Relaxed structures: R3m MoS2(0001) on R-3m MgB9N(0001)

3 cells of MoS2(0001) on 1 of MgB9N(0001), with [1-100] along [1-210]; the film is strained by −0.5% and −0.5% in the plane and +0.7% along its normal. The learned potential PET-MAD placed the film on the substrate, for up to three pairs of terminations. DFT then relaxed up to 6 Å on each side of the interface, with the rest of the substrate held and the rest of the film rigid, and the same atoms of each slab alone.

The interface (54 B, 6 Mg, 12 Mo, 6 N and 24 S atoms), relaxed in r2SCAN+rVV10:
102
Lattice="5.4759 0 0 -2.7379 4.7423 0 0 0 56" pbc="T T F"
Mg 5.45 0.011 6.974
B 2.739 0.655 7.084
B 1.937 2.05 7.083
B 3.545 2.05 7.071
B -0.872 2.657 8.222
B 0.871 2.66 8.224
B 0 4.17 8.222
N 0.001 0 9.039
B 0.001 1.488 9.31
B -1.448 3.998 9.309
B 1.45 3.998 9.311
B 2.738 0.099 9.923
B 1.456 2.321 9.922
B 4.023 2.322 9.922
N 2.739 1.581 10.27
B 0.001 2.143 10.973
B -0.882 3.671 10.972
B 0.884 3.672 10.973
B 0 1.006 12.222
B -1.867 4.239 12.222
B 1.867 4.239 12.222
Mg 2.738 1.581 12.363
Mg 0 3.162 13.524
B 0.871 0.503 13.666
B 4.604 0.503 13.666
B 2.738 3.736 13.666
B 1.853 1.07 14.92
B 3.623 1.07 14.92
B 2.738 2.603 14.92
N 0 3.162 15.61
B -1.283 2.421 15.95
B 1.283 2.421 15.95
B 0 4.643 15.95
B 1.283 0.741 16.592
B 4.193 0.741 16.592
B 2.738 3.26 16.592
N 0 0 16.932
B 2.738 0.559 17.621
B 1.853 2.092 17.621
B 3.623 2.092 17.621
B -0.871 2.658 18.876
B 0.871 2.658 18.876
B 0 4.168 18.876
Mg 0 0 19.018
Mg 2.738 1.581 20.179
B 0 2.155 20.32
B -0.871 3.665 20.32
B 0.871 3.665 20.32
B -0.008 1.018 21.571
B -1.852 4.241 21.57
B 1.861 4.227 21.569
N 2.737 1.58 22.262
B 4.014 0.829 22.606
B 1.448 0.851 22.606
B 2.751 3.062 22.604
B -0.023 1.676 23.229
B -1.275 3.923 23.228
B 1.298 3.885 23.227
N 0 3.162 23.493
B 4.551 0.467 24.302
B 0.867 0.565 24.301
B 2.794 3.706 24.299
Mg 0.002 3.16 25.496
B 3.525 0.948 25.588
B 1.797 1.218 25.584
B 2.894 2.578 25.585
S 3.716 0.132 27.383
S 0.99 1.466 27.38
S 3.511 3.161 27.382
Mo -0.001 3.169 28.937
Mo -0.001 0.004 29.032
Mo 2.741 1.589 29.026
S 0.902 1.619 30.551
S -1.791 3.163 30.555
S 0.889 4.723 30.553
S 1.825 0.005 33.627
S -0.914 1.586 33.627
S 1.824 3.167 33.627
Mo 3.651 0.004 35.186
Mo 0.913 1.585 35.186
Mo -1.825 3.165 35.186
S 1.826 0.004 36.745
S -0.912 1.585 36.745
S 1.826 3.165 36.745
S -0.001 0.005 39.87
S 2.737 1.586 39.87
S -0.001 3.167 39.87
Mo 1.826 0.004 41.429
Mo -0.912 1.585 41.429
Mo 1.826 3.165 41.429
S 0.001 0.004 42.987
S 2.738 1.585 42.987
S 0.001 3.165 42.987
S 3.644 0.007 46.024
S 0.906 1.588 46.024
S 3.644 3.169 46.024
Mo 5.47 0.005 47.581
Mo 2.732 1.585 47.581
Mo -0.006 3.166 47.581
S 3.645 0.005 49.14
S 0.907 1.586 49.14
S 3.645 3.167 49.14

The strained slab of R3m MoS2(0001) alone (12 Mo and 24 S atoms), relaxed in r2SCAN+rVV10:
36
Lattice="5.4759 0 0 -2.7379 4.7423 0 0 0 35.84" pbc="T T F"
S 3.649 0.005 7.083
S 0.912 1.586 7.084
S -1.827 3.167 7.083
Mo -0.002 0.004 8.642
Mo 2.736 1.585 8.642
Mo -0.002 3.166 8.642
S 3.648 0.007 10.199
S 0.91 1.588 10.199
S -1.828 3.168 10.199
S 1.825 0.01 13.244
S -0.913 1.591 13.244
S 1.825 3.172 13.244
Mo 3.652 0.009 14.803
Mo 0.914 1.589 14.803
Mo -1.824 3.17 14.803
S 1.827 0.009 16.361
S -0.911 1.589 16.361
S 1.827 3.17 16.361
S 0 0.01 19.486
S 2.738 1.591 19.486
S 0 3.172 19.486
Mo 1.827 0.009 21.046
Mo -0.911 1.589 21.046
Mo 1.827 3.17 21.046
S 0.001 0.009 22.604
S 2.739 1.589 22.604
S 0.001 3.17 22.604
S 3.644 0.012 25.641
S 0.907 1.593 25.641
S -1.831 3.174 25.641
Mo -0.005 0.01 27.198
Mo 2.733 1.59 27.198
Mo -0.005 3.171 27.198
S 3.646 0.01 28.757
S 0.908 1.591 28.757
S -1.83 3.172 28.757
